Relaxed structures from a DFT study of ZnEt2 adsorbed on fluorinated anatase TiO2(101), with 5.2 terminal F and 5.2 bridging F per nm²

They can include metastable forms and reference structures, such as a clean host or a free molecule. Learned potentials proposed many of the starting structures, and made any amorphous part.

A slab (C4F24H10O84Ti48Zn), relaxed in r2SCAN+rVV10 with the first 42 atoms held:
171
Lattice="11.3252 0 0 0 10.2475 0 0 0 39" pbc="T T F"
F 3.767 3.546 5.002
F 7.538 3.544 5.002
F 11.314 3.545 5
F 1.879 8.669 5.002
F 5.65 8.667 5.001
F 9.429 8.669 5.001
F 3.764 1.224 6.089
F 7.542 1.224 6.09
F 11.317 1.224 6.089
F 1.877 6.347 6.089
F 5.652 6.347 6.089
F 9.429 6.348 6.089
Ti 3.766 3.128 6.697
Ti 7.542 3.128 6.697
Ti 11.317 3.127 6.695
Ti 1.878 8.25 6.697
Ti 5.652 8.25 6.696
Ti 9.428 8.251 6.696
O 1.878 3.411 6.979
O 5.653 3.412 6.982
O 9.428 3.411 6.98
O 3.765 8.535 6.982
O 7.541 8.535 6.98
O 11.316 8.536 6.98
O 3.765 4.921 7.495
O 7.541 4.921 7.494
O 11.316 4.92 7.494
O 1.878 10.044 7.495
O 5.653 10.044 7.493
O 9.428 10.045 7.494
Ti 3.766 0.142 7.724
Ti 7.541 0.141 7.724
Ti 11.317 0.142 7.724
Ti 1.879 5.265 7.725
Ti 5.654 5.265 7.725
Ti 9.43 5.266 7.725
O 3.767 1.957 8.402
O 7.542 1.957 8.403
O 11.316 1.958 8.403
O 1.879 7.081 8.402
O 5.655 7.081 8.403
O 9.43 7.081 8.403
O 1.878 4.924 9.57
O 5.653 4.924 9.571
O 9.429 4.924 9.57
O 3.766 10.048 9.571
O 7.54 10.047 9.57
O 11.316 10.048 9.57
Ti 3.766 1.676 10.265
Ti 7.54 1.678 10.265
Ti 11.317 1.678 10.265
Ti 1.879 6.801 10.265
Ti 5.653 6.801 10.265
Ti 9.429 6.801 10.265
O 1.879 2.022 10.465
O 5.653 2.022 10.466
O 9.429 2.022 10.466
O 3.766 7.146 10.464
O 7.541 7.146 10.465
O 11.317 7.147 10.465
O 3.766 3.507 11.035
O 7.541 3.507 11.034
O 11.316 3.507 11.034
O 1.879 8.631 11.035
O 5.654 8.63 11.036
O 9.429 8.631 11.035
Ti 1.879 3.857 11.218
Ti 5.653 3.857 11.218
Ti 9.429 3.856 11.216
Ti 3.766 8.981 11.218
Ti 7.541 8.981 11.213
Ti 11.317 8.982 11.214
O 3.766 0.59 11.91
O 7.54 0.589 11.909
O 11.317 0.59 11.91
O 1.88 5.714 11.909
O 5.653 5.714 11.91
O 9.429 5.714 11.908
O 1.878 3.556 13.102
O 5.654 3.556 13.103
O 9.429 3.555 13.101
O 3.767 8.679 13.104
O 7.541 8.678 13.102
O 11.317 8.679 13.102
Ti 3.766 0.286 13.775
Ti 7.54 0.29 13.774
Ti 11.317 0.29 13.775
Ti 1.88 5.411 13.774
Ti 5.653 5.411 13.774
Ti 9.429 5.412 13.772
O 1.878 0.639 13.976
O 5.653 0.639 13.976
O 9.428 0.641 13.973
O 3.767 5.765 13.974
O 7.541 5.766 13.972
O 11.317 5.764 13.973
O 3.766 2.121 14.55
O 7.54 2.121 14.552
O 11.317 2.121 14.554
O 1.879 7.245 14.554
O 5.654 7.245 14.555
O 9.429 7.244 14.552
Ti 1.88 2.463 14.742
Ti 5.652 2.464 14.742
Ti 9.428 2.463 14.739
Ti 3.766 7.588 14.745
Ti 7.541 7.59 14.73
Ti 11.317 7.59 14.731
O 1.883 4.35 15.436
O 5.652 4.35 15.437
O 9.427 4.35 15.431
O 3.765 9.475 15.438
O 7.542 9.473 15.435
O 11.314 9.472 15.435
O 1.884 2.194 16.622
O 5.648 2.194 16.623
O 9.426 2.195 16.619
O 3.767 7.319 16.624
O 7.542 7.317 16.619
O 11.318 7.316 16.619
Ti 1.885 4.025 17.26
Ti 5.648 4.026 17.26
Ti 9.429 4.035 17.253
Ti 3.765 9.156 17.263
Ti 7.538 9.171 17.262
Ti 11.318 9.167 17.262
O 3.766 4.369 17.519
O 7.54 4.375 17.508
O 11.319 4.377 17.499
O 1.88 9.497 17.516
O 5.651 9.502 17.513
O 9.428 9.493 17.524
O 7.542 0.761 18.037
O 11.315 0.76 18.03
O 1.88 5.879 18.049
O 5.654 5.879 18.048
O 9.429 5.883 18.029
O 3.765 0.759 18.059
Ti 1.88 1.04 18.329
Ti 5.65 1.042 18.33
Ti 9.43 1.043 18.315
Ti 3.766 6.168 18.328
Ti 7.534 6.177 18.267
Ti 11.323 6.173 18.272
F 1.866 2.942 18.923
F 5.662 2.945 18.924
F 9.441 2.952 18.914
F 0 8.07 18.913
F 3.766 8.068 18.923
F 7.518 8.076 18.909
F 1.852 0.616 20.03
F 5.674 0.624 20.032
F 9.438 0.638 20.025
F 3.766 5.748 20.03
F 7.59 5.778 20.013
F 11.273 5.755 20.011
H 9.282 8.02 20.654
H 7.668 3.321 20.851
H 10.161 3.476 21.36
H 0.303 7.984 21.645
Zn 9.405 5.798 21.697
C 9.465 7.772 21.703
C 8.056 3.192 21.862
H 8.136 2.111 22.035
C 9.405 3.857 22.052
H 10.766 9.444 22.099
C 10.768 8.351 22.208
H 8.599 8.095 22.287
H 7.304 3.573 22.556
H 9.782 3.749 23.072
H 10.937 8.134 23.264

A slab (C4F24H10O84Ti48Zn), relaxed in r2SCAN+rVV10 with the first 42 atoms held:
171
Lattice="11.3252 0 0 0 10.2475 0 0 0 39" pbc="T T F"
F 3.767 3.546 5.002
F 7.538 3.544 5.002
F 11.314 3.545 5
F 1.879 8.669 5.002
F 5.65 8.667 5.001
F 9.429 8.669 5.001
F 3.764 1.224 6.089
F 7.542 1.224 6.09
F 11.317 1.224 6.089
F 1.877 6.347 6.089
F 5.652 6.347 6.089
F 9.429 6.348 6.089
Ti 3.766 3.128 6.697
Ti 7.542 3.128 6.697
Ti 11.317 3.127 6.695
Ti 1.878 8.25 6.697
Ti 5.652 8.25 6.696
Ti 9.428 8.251 6.696
O 1.878 3.411 6.979
O 5.653 3.412 6.982
O 9.428 3.411 6.98
O 3.765 8.535 6.982
O 7.541 8.535 6.98
O 11.316 8.536 6.98
O 3.765 4.921 7.495
O 7.541 4.921 7.494
O 11.316 4.92 7.494
O 1.878 10.044 7.495
O 5.653 10.044 7.493
O 9.428 10.045 7.494
Ti 3.766 0.142 7.724
Ti 7.541 0.141 7.724
Ti 11.317 0.142 7.724
Ti 1.879 5.265 7.725
Ti 5.654 5.265 7.725
Ti 9.43 5.266 7.725
O 3.767 1.957 8.402
O 7.542 1.957 8.403
O 11.316 1.958 8.403
O 1.879 7.081 8.402
O 5.655 7.081 8.403
O 9.43 7.081 8.403
O 1.878 4.924 9.571
O 5.653 4.924 9.571
O 9.429 4.924 9.571
O 3.766 10.048 9.57
O 7.541 10.048 9.569
O 11.317 10.048 9.57
Ti 3.766 1.678 10.265
Ti 7.541 1.679 10.264
Ti 11.317 1.678 10.265
Ti 1.879 6.799 10.265
Ti 5.653 6.801 10.266
Ti 9.43 6.801 10.266
O 1.879 2.023 10.464
O 5.653 2.024 10.464
O 9.429 2.023 10.465
O 3.766 7.146 10.465
O 7.542 7.145 10.466
O 11.317 7.146 10.466
O 3.766 3.507 11.037
O 7.541 3.508 11.036
O 11.316 3.507 11.036
O 1.879 8.631 11.035
O 5.653 8.631 11.032
O 9.43 8.631 11.033
Ti 1.878 3.857 11.22
Ti 5.653 3.857 11.216
Ti 9.429 3.857 11.215
Ti 3.766 8.981 11.216
Ti 7.541 8.979 11.212
Ti 11.317 8.982 11.217
O 3.765 0.59 11.909
O 7.541 0.591 11.906
O 11.318 0.591 11.909
O 1.879 5.713 11.912
O 5.652 5.713 11.911
O 9.432 5.713 11.91
O 1.878 3.555 13.105
O 5.653 3.555 13.104
O 9.429 3.554 13.103
O 3.766 8.68 13.102
O 7.54 8.68 13.095
O 11.317 8.681 13.104
Ti 3.765 0.289 13.774
Ti 7.541 0.292 13.768
Ti 11.317 0.29 13.773
Ti 1.879 5.409 13.776
Ti 5.652 5.412 13.775
Ti 9.431 5.412 13.774
O 1.878 0.642 13.974
O 5.653 0.642 13.971
O 9.429 0.645 13.968
O 3.766 5.763 13.979
O 7.542 5.763 13.971
O 11.318 5.762 13.981
O 9.431 7.245 14.546
O 3.766 2.121 14.555
O 7.541 2.12 14.557
O 11.317 2.122 14.557
O 1.878 7.246 14.551
O 5.653 7.245 14.551
Ti 1.878 2.463 14.749
Ti 5.653 2.465 14.737
Ti 9.429 2.466 14.735
Ti 3.765 7.59 14.741
Ti 7.542 7.586 14.73
Ti 11.318 7.589 14.741
O 1.882 4.347 15.44
O 5.658 4.348 15.438
O 9.425 4.348 15.436
O 3.763 9.478 15.436
O 7.547 9.474 15.422
O 11.314 9.479 15.439
O 1.879 2.19 16.63
O 5.645 2.191 16.622
O 9.434 2.191 16.623
O 3.759 7.324 16.622
O 7.546 7.32 16.608
O 11.318 7.323 16.622
Ti 7.541 9.169 17.244
Ti 1.881 4.029 17.265
Ti 5.65 4.038 17.263
Ti 9.434 4.044 17.263
Ti 3.761 9.156 17.26
Ti 11.32 9.156 17.261
O 3.765 4.371 17.519
O 7.542 4.363 17.53
O 11.321 4.378 17.51
O 1.878 9.51 17.512
O 5.65 9.505 17.495
O 9.432 9.497 17.521
O 7.542 0.77 17.987
O 5.653 5.885 18.018
O 9.43 5.887 18.029
O 3.772 0.754 18.082
O 11.308 0.754 18.082
O 1.881 5.882 18.052
Ti 1.878 1.045 18.341
Ti 5.653 1.047 18.289
Ti 9.427 1.056 18.287
Ti 3.767 6.167 18.323
Ti 7.541 6.173 18.291
Ti 11.323 6.166 18.322
F 1.875 2.945 18.929
F 5.635 2.941 18.92
F 9.469 2.951 18.912
F 0.015 8.068 18.92
F 3.773 8.071 18.92
F 7.517 8.089 18.894
F 1.876 0.621 20.042
F 5.788 0.613 20.018
F 9.284 0.661 20.031
F 11.294 5.745 20.025
F 3.793 5.751 20.025
F 7.528 5.802 20.009
H 7.442 3.135 20.637
H 9.482 8.328 20.589
H 7.054 8.125 21.323
H 8.93 3.112 21.584
C 9.218 8.062 21.612
C 7.843 3.163 21.651
H 9.291 6.969 21.686
Zn 7.598 0.236 21.901
C 7.825 8.529 21.982
H 7.59 4.153 22.052
H 9.986 8.478 22.267
C 7.262 2.074 22.523
H 6.169 2.117 22.572
H 7.565 8.28 23.015
H 7.657 2.097 23.543

A slab (C4F24H10O84Ti48Zn), relaxed in r2SCAN+rVV10 with the first 42 atoms held:
171
Lattice="11.3252 0 0 0 10.2475 0 0 0 39" pbc="T T F"
F 3.767 3.546 5.002
F 7.538 3.544 5.002
F 11.314 3.545 5
F 1.879 8.669 5.002
F 5.65 8.667 5.001
F 9.429 8.669 5.001
F 3.764 1.224 6.089
F 7.542 1.224 6.09
F 11.317 1.224 6.089
F 1.877 6.347 6.089
F 5.652 6.347 6.089
F 9.429 6.348 6.089
Ti 3.766 3.128 6.697
Ti 7.542 3.128 6.697
Ti 11.317 3.127 6.695
Ti 1.878 8.25 6.697
Ti 5.652 8.25 6.696
Ti 9.428 8.251 6.696
O 1.878 3.411 6.979
O 5.653 3.412 6.982
O 9.428 3.411 6.98
O 3.765 8.535 6.982
O 7.541 8.535 6.98
O 11.316 8.536 6.98
O 3.765 4.921 7.495
O 7.541 4.921 7.494
O 11.316 4.92 7.494
O 1.878 10.044 7.495
O 5.653 10.044 7.493
O 9.428 10.045 7.494
Ti 3.766 0.142 7.724
Ti 7.541 0.141 7.724
Ti 11.317 0.142 7.724
Ti 1.879 5.265 7.725
Ti 5.654 5.265 7.725
Ti 9.43 5.266 7.725
O 3.767 1.957 8.402
O 7.542 1.957 8.403
O 11.316 1.958 8.403
O 1.879 7.081 8.402
O 5.655 7.081 8.403
O 9.43 7.081 8.403
O 1.878 4.924 9.571
O 5.654 4.924 9.571
O 9.429 4.924 9.571
O 3.766 10.049 9.569
O 7.541 10.048 9.571
O 11.315 10.048 9.57
Ti 3.766 1.679 10.264
Ti 7.542 1.677 10.265
Ti 11.316 1.677 10.265
Ti 1.877 6.801 10.265
Ti 5.655 6.801 10.265
Ti 9.429 6.8 10.266
O 1.878 2.024 10.464
O 5.654 2.023 10.465
O 9.429 2.023 10.466
O 3.766 7.145 10.465
O 7.542 7.146 10.466
O 11.316 7.146 10.466
O 3.766 3.508 11.036
O 7.542 3.507 11.036
O 11.316 3.507 11.036
O 1.878 8.631 11.032
O 5.655 8.631 11.033
O 9.429 8.631 11.036
Ti 1.878 3.857 11.216
Ti 5.654 3.857 11.216
Ti 9.429 3.857 11.22
Ti 3.766 8.979 11.213
Ti 7.542 8.981 11.218
Ti 11.316 8.982 11.218
O 3.766 0.591 11.905
O 7.543 0.59 11.909
O 11.316 0.59 11.909
O 1.876 5.713 11.91
O 5.656 5.713 11.91
O 9.429 5.713 11.912
O 1.877 3.555 13.103
O 5.655 3.555 13.103
O 9.429 3.555 13.105
O 3.766 8.68 13.095
O 7.541 8.681 13.104
O 11.316 8.681 13.104
Ti 3.766 0.291 13.768
Ti 7.543 0.289 13.774
Ti 11.316 0.289 13.775
Ti 1.877 5.413 13.775
Ti 5.655 5.413 13.774
Ti 9.429 5.409 13.776
O 1.878 0.643 13.971
O 5.654 0.643 13.971
O 9.429 0.642 13.975
O 3.766 5.764 13.97
O 7.542 5.763 13.98
O 11.316 5.763 13.98
O 1.876 7.245 14.549
O 5.656 7.246 14.549
O 3.766 2.121 14.555
O 7.542 2.121 14.556
O 11.316 2.122 14.557
O 9.429 7.246 14.55
Ti 1.879 2.466 14.736
Ti 5.654 2.465 14.736
Ti 9.429 2.463 14.749
Ti 3.766 7.586 14.733
Ti 7.543 7.589 14.742
Ti 11.315 7.59 14.742
O 1.885 4.349 15.437
O 5.648 4.349 15.436
O 9.428 4.348 15.44
O 3.766 9.474 15.422
O 7.545 9.477 15.439
O 11.315 9.478 15.439
O 1.873 2.192 16.623
O 5.659 2.192 16.621
O 9.43 2.192 16.63
O 3.766 7.32 16.607
O 7.547 7.322 16.623
O 11.309 7.323 16.623
Ti 3.767 9.171 17.245
Ti 1.874 4.045 17.263
Ti 5.657 4.043 17.261
Ti 9.428 4.032 17.265
Ti 7.546 9.154 17.262
Ti 11.313 9.154 17.262
O 3.766 4.361 17.537
O 7.544 4.379 17.511
O 11.312 4.378 17.512
O 1.876 9.504 17.507
O 5.658 9.503 17.504
O 9.43 9.504 17.52
O 3.767 0.772 17.993
O 1.878 5.887 18.023
O 5.652 5.885 18.027
O 7.538 0.754 18.074
O 11.322 0.754 18.078
O 9.428 5.884 18.059
Ti 5.656 1.049 18.287
Ti 9.43 1.045 18.34
Ti 1.878 1.054 18.284
Ti 3.766 6.176 18.297
Ti 7.543 6.166 18.326
Ti 11.314 6.167 18.326
F 5.698 2.946 18.912
F 9.427 2.947 18.928
F 1.84 2.951 18.914
F 0.001 8.069 18.924
F 3.771 8.088 18.889
F 7.534 8.068 18.923
F 5.532 0.642 20.023
F 9.426 0.627 20.042
F 2.006 0.658 20.027
F 0.017 5.744 20.027
F 7.511 5.742 20.027
F 3.759 5.808 20.016
H 3.777 3.143 20.436
H 2.781 8.427 21.253
H 4.542 8.382 21.337
C 3.885 3.058 21.518
H 6.062 3.094 21.572
H 5.306 4.668 21.743
Zn 3.705 1.133 21.887
C 3.632 8.443 21.935
H 3.022 3.536 21.989
C 5.207 3.609 22.014
H 3.579 7.52 22.529
C 3.62 9.66 22.835
H 5.3 3.546 23.1
H 2.706 9.73 23.432
H 4.476 9.683 23.516

A slab (C4F24H10O84Ti48Zn), relaxed in r2SCAN+rVV10 with the first 42 atoms held:
171
Lattice="11.3252 0 0 0 10.2475 0 0 0 39" pbc="T T F"
F 3.767 3.546 5.002
F 7.538 3.544 5.002
F 11.314 3.545 5
F 1.879 8.669 5.002
F 5.65 8.667 5.001
F 9.429 8.669 5.001
F 3.764 1.224 6.089
F 7.542 1.224 6.09
F 11.317 1.224 6.089
F 1.877 6.347 6.089
F 5.652 6.347 6.089
F 9.429 6.348 6.089
Ti 3.766 3.128 6.697
Ti 7.542 3.128 6.697
Ti 11.317 3.127 6.695
Ti 1.878 8.25 6.697
Ti 5.652 8.25 6.696
Ti 9.428 8.251 6.696
O 1.878 3.411 6.979
O 5.653 3.412 6.982
O 9.428 3.411 6.98
O 3.765 8.535 6.982
O 7.541 8.535 6.98
O 11.316 8.536 6.98
O 3.765 4.921 7.495
O 7.541 4.921 7.494
O 11.316 4.92 7.494
O 1.878 10.044 7.495
O 5.653 10.044 7.493
O 9.428 10.045 7.494
Ti 3.766 0.142 7.724
Ti 7.541 0.141 7.724
Ti 11.317 0.142 7.724
Ti 1.879 5.265 7.725
Ti 5.654 5.265 7.725
Ti 9.43 5.266 7.725
O 3.767 1.957 8.402
O 7.542 1.957 8.403
O 11.316 1.958 8.403
O 1.879 7.081 8.402
O 5.655 7.081 8.403
O 9.43 7.081 8.403
O 1.878 4.924 9.57
O 5.653 4.924 9.571
O 9.429 4.924 9.57
O 3.766 10.048 9.57
O 7.54 10.047 9.57
O 11.316 10.048 9.57
Ti 3.766 1.676 10.265
Ti 7.54 1.678 10.265
Ti 11.317 1.678 10.265
Ti 1.879 6.801 10.265
Ti 5.653 6.801 10.265
Ti 9.429 6.801 10.265
O 1.879 2.022 10.465
O 5.653 2.022 10.466
O 9.429 2.022 10.466
O 3.766 7.146 10.464
O 7.542 7.146 10.465
O 11.317 7.147 10.465
O 3.766 3.507 11.035
O 7.541 3.507 11.034
O 11.316 3.507 11.034
O 1.879 8.631 11.035
O 5.654 8.63 11.036
O 9.429 8.631 11.035
Ti 1.879 3.857 11.218
Ti 5.653 3.857 11.218
Ti 9.429 3.856 11.216
Ti 3.766 8.981 11.218
Ti 7.541 8.981 11.213
Ti 11.317 8.982 11.214
O 3.766 0.59 11.91
O 7.54 0.589 11.909
O 11.317 0.59 11.91
O 1.88 5.714 11.909
O 5.653 5.714 11.909
O 9.429 5.714 11.908
O 1.878 3.556 13.102
O 5.654 3.556 13.103
O 9.429 3.555 13.1
O 3.767 8.679 13.104
O 7.541 8.679 13.102
O 11.317 8.679 13.102
Ti 3.766 0.286 13.775
Ti 7.54 0.29 13.774
Ti 11.317 0.29 13.774
Ti 1.881 5.411 13.774
Ti 5.653 5.411 13.774
Ti 9.429 5.412 13.771
O 1.879 0.639 13.976
O 5.653 0.639 13.976
O 9.429 0.641 13.973
O 3.767 5.765 13.974
O 7.541 5.766 13.972
O 11.317 5.765 13.973
O 3.766 2.121 14.55
O 7.54 2.121 14.552
O 11.317 2.121 14.553
O 1.879 7.245 14.554
O 5.654 7.245 14.555
O 9.429 7.245 14.552
Ti 1.88 2.463 14.742
Ti 5.652 2.464 14.742
Ti 9.428 2.462 14.738
Ti 3.767 7.588 14.745
Ti 7.541 7.59 14.73
Ti 11.317 7.59 14.731
O 1.883 4.35 15.436
O 5.651 4.35 15.437
O 9.428 4.351 15.431
O 3.765 9.475 15.438
O 7.542 9.473 15.435
O 11.314 9.472 15.435
O 1.884 2.194 16.622
O 5.649 2.194 16.623
O 9.426 2.195 16.618
O 3.767 7.319 16.624
O 7.542 7.317 16.619
O 11.317 7.316 16.619
Ti 1.885 4.025 17.259
Ti 5.647 4.026 17.26
Ti 9.43 4.035 17.253
Ti 3.766 9.156 17.263
Ti 7.538 9.171 17.262
Ti 11.319 9.167 17.262
O 3.766 4.369 17.519
O 7.54 4.374 17.506
O 11.319 4.377 17.499
O 1.88 9.497 17.516
O 5.651 9.502 17.514
O 9.428 9.493 17.523
O 7.542 0.761 18.037
O 11.316 0.76 18.03
O 1.88 5.879 18.049
O 5.654 5.879 18.048
O 9.429 5.882 18.029
O 3.765 0.759 18.059
Ti 1.88 1.04 18.329
Ti 5.649 1.042 18.33
Ti 9.43 1.043 18.314
Ti 3.766 6.168 18.328
Ti 7.534 6.177 18.267
Ti 11.323 6.173 18.272
F 1.866 2.942 18.923
F 5.661 2.945 18.924
F 9.441 2.952 18.913
F 0 8.07 18.913
F 3.766 8.068 18.923
F 7.519 8.075 18.909
F 1.852 0.616 20.03
F 5.674 0.625 20.032
F 9.44 0.636 20.024
F 3.766 5.747 20.03
F 7.59 5.777 20.012
F 11.274 5.756 20.011
H 9.277 8.022 20.657
H 7.675 3.311 20.843
H 10.165 3.482 21.343
H 0.3 7.982 21.646
Zn 9.402 5.797 21.696
C 9.461 7.772 21.706
C 8.065 3.182 21.853
H 8.15 2.101 22.026
C 9.41 3.854 22.041
H 10.764 9.442 22.101
C 10.766 8.349 22.21
H 8.597 8.094 22.291
H 7.311 3.56 22.547
H 9.793 3.743 23.059
H 10.935 8.132 23.266

A slab (C4F24H10O84Ti48Zn), relaxed in r2SCAN+rVV10 with the first 42 atoms held:
171
Lattice="11.3252 0 0 0 10.2475 0 0 0 39" pbc="T T F"
F 3.767 3.546 5.002
F 7.538 3.544 5.002
F 11.314 3.545 5
F 1.879 8.669 5.002
F 5.65 8.667 5.001
F 9.429 8.669 5.001
F 3.764 1.224 6.089
F 7.542 1.224 6.09
F 11.317 1.224 6.089
F 1.877 6.347 6.089
F 5.652 6.347 6.089
F 9.429 6.348 6.089
Ti 3.766 3.128 6.697
Ti 7.542 3.128 6.697
Ti 11.317 3.127 6.695
Ti 1.878 8.25 6.697
Ti 5.652 8.25 6.696
Ti 9.428 8.251 6.696
O 1.878 3.411 6.979
O 5.653 3.412 6.982
O 9.428 3.411 6.98
O 3.765 8.535 6.982
O 7.541 8.535 6.98
O 11.316 8.536 6.98
O 3.765 4.921 7.495
O 7.541 4.921 7.494
O 11.316 4.92 7.494
O 1.878 10.044 7.495
O 5.653 10.044 7.493
O 9.428 10.045 7.494
Ti 3.766 0.142 7.724
Ti 7.541 0.141 7.724
Ti 11.317 0.142 7.724
Ti 1.879 5.265 7.725
Ti 5.654 5.265 7.725
Ti 9.43 5.266 7.725
O 3.767 1.957 8.402
O 7.542 1.957 8.403
O 11.316 1.958 8.403
O 1.879 7.081 8.402
O 5.655 7.081 8.403
O 9.43 7.081 8.403
O 1.879 4.923 9.573
O 5.652 4.923 9.573
O 9.429 4.923 9.571
O 3.766 10.048 9.573
O 7.54 10.047 9.572
O 11.316 10.047 9.572
Ti 3.766 1.675 10.266
Ti 7.539 1.68 10.266
Ti 11.318 1.681 10.266
Ti 1.88 6.8 10.266
Ti 5.652 6.8 10.267
Ti 9.429 6.802 10.266
O 1.88 2.024 10.463
O 5.652 2.024 10.464
O 9.429 2.023 10.464
O 3.766 7.148 10.463
O 7.541 7.149 10.462
O 11.317 7.149 10.462
O 3.766 3.505 11.045
O 7.54 3.506 11.04
O 11.317 3.506 11.04
O 1.879 8.628 11.045
O 5.653 8.628 11.045
O 9.429 8.63 11.043
Ti 1.881 3.859 11.215
Ti 5.652 3.859 11.215
Ti 9.429 3.855 11.209
Ti 3.766 8.982 11.216
Ti 7.54 8.983 11.203
Ti 11.317 8.984 11.203
O 3.766 0.589 11.915
O 7.538 0.59 11.912
O 11.32 0.59 11.912
O 1.881 5.713 11.912
O 5.651 5.713 11.912
O 9.429 5.714 11.909
O 1.878 3.553 13.111
O 5.654 3.553 13.112
O 9.429 3.551 13.102
O 3.766 8.676 13.114
O 7.541 8.677 13.106
O 11.316 8.677 13.106
Ti 3.766 0.281 13.777
Ti 7.538 0.294 13.774
Ti 11.319 0.294 13.775
Ti 1.883 5.409 13.776
Ti 5.65 5.409 13.776
Ti 9.429 5.412 13.768
O 1.88 0.641 13.979
O 5.652 0.641 13.979
O 9.429 0.643 13.968
O 3.766 5.766 13.974
O 7.54 5.769 13.967
O 11.317 5.768 13.968
O 3.766 2.119 14.566
O 7.539 2.117 14.567
O 11.318 2.117 14.568
O 1.88 7.241 14.568
O 5.653 7.241 14.569
O 9.429 7.239 14.573
Ti 1.883 2.467 14.738
Ti 5.649 2.467 14.738
Ti 9.428 2.462 14.725
Ti 3.766 7.587 14.744
Ti 7.539 7.596 14.702
Ti 11.318 7.595 14.701
O 9.427 4.344 15.425
O 1.888 4.352 15.447
O 5.646 4.352 15.448
O 7.545 9.473 15.441
O 11.312 9.471 15.441
O 3.767 9.47 15.452
O 1.89 2.194 16.639
O 5.642 2.195 16.64
O 9.428 2.192 16.628
O 0.011 7.312 16.626
O 3.766 7.31 16.648
O 7.521 7.315 16.626
Ti 9.428 4.033 17.239
Ti 1.89 4.013 17.264
Ti 5.642 4.015 17.264
Ti 3.766 9.142 17.269
Ti 7.536 9.181 17.262
Ti 11.321 9.179 17.262
O 3.766 4.382 17.527
O 7.535 4.379 17.491
O 11.323 4.381 17.484
O 1.881 9.496 17.526
O 5.652 9.499 17.527
O 9.429 9.501 17.524
O 7.542 0.761 18.041
O 11.317 0.759 18.037
O 9.428 5.89 17.962
O 3.766 0.754 18.083
O 1.869 5.869 18.114
O 5.662 5.87 18.11
Ti 7.534 6.193 18.198
Ti 11.322 6.191 18.195
Ti 1.887 1.041 18.334
Ti 5.646 1.043 18.334
Ti 9.43 1.053 18.301
Ti 3.766 6.171 18.349
F 1.863 2.939 18.942
F 5.67 2.943 18.942
F 9.438 2.973 18.926
F 3.764 8.068 18.948
F 7.551 8.071 18.919
F 11.305 8.065 18.921
F 1.839 0.614 20.041
F 5.691 0.629 20.043
F 9.433 0.66 20.027
F 7.763 5.777 20
F 11.088 5.76 20
F 3.767 5.753 20.059
H 7.748 3.166 20.897
H 9.097 8.002 20.941
Zn 9.436 5.658 21.287
H 0.241 7.902 21.539
H 10.147 3.375 21.729
C 9.455 7.643 21.91
C 7.97 3.258 21.96
C 9.317 3.894 22.216
C 10.82 8.095 22.309
H 7.958 2.24 22.372
H 7.154 3.808 22.429
H 10.804 9.186 22.454
H 8.685 7.672 22.677
H 11.15 7.651 23.249
H 9.54 4.055 23.269
